Relaxed crystal structures

AgCu2(O2)(SO4)2 (P-1), relaxed in r2SCAN+U:
{"group": "P-1", "cell": {"a": 4.86, "b": 5.339, "c": 7.695, "alpha": 72.07, "beta": 76.52, "gamma": 81.2}, "sites": [["Ag", "1a", 0, 0, 0], ["Cu", "1f", 0.5, 0, 0.5], ["Cu", "1g", 0, 0.5, 0.5], ["S", "2i", 0.4241, 0.4379, 0.7704], ["O", "2i", 0.0931, 0.0848, 0.454], ["O", "2i", 0.2638, 0.6384, 0.2651], ["O", "2i", 0.2989, 0.3086, 0.962], ["O", "2i", 0.3054, 0.3433, 0.6394], ["O", "2i", 0.3666, 0.7291, 0.73]]}

CaCuMn2O6 (C2/m), relaxed in r2SCAN+U:
{"group": "C2/m", "cell": {"a": 5.153, "b": 8.514, "c": 5.926, "beta": 111.46}, "sites": [["Cu", "2a", 0, 0, 0], ["Ca", "2d", 0, 0.5, 0.5], ["Mn", "4g", 0, 0.3338, 0], ["O", "4i", 0.6965, 0, 0.1991], ["O", "8j", 0.2532, 0.1708, 0.1778]]}
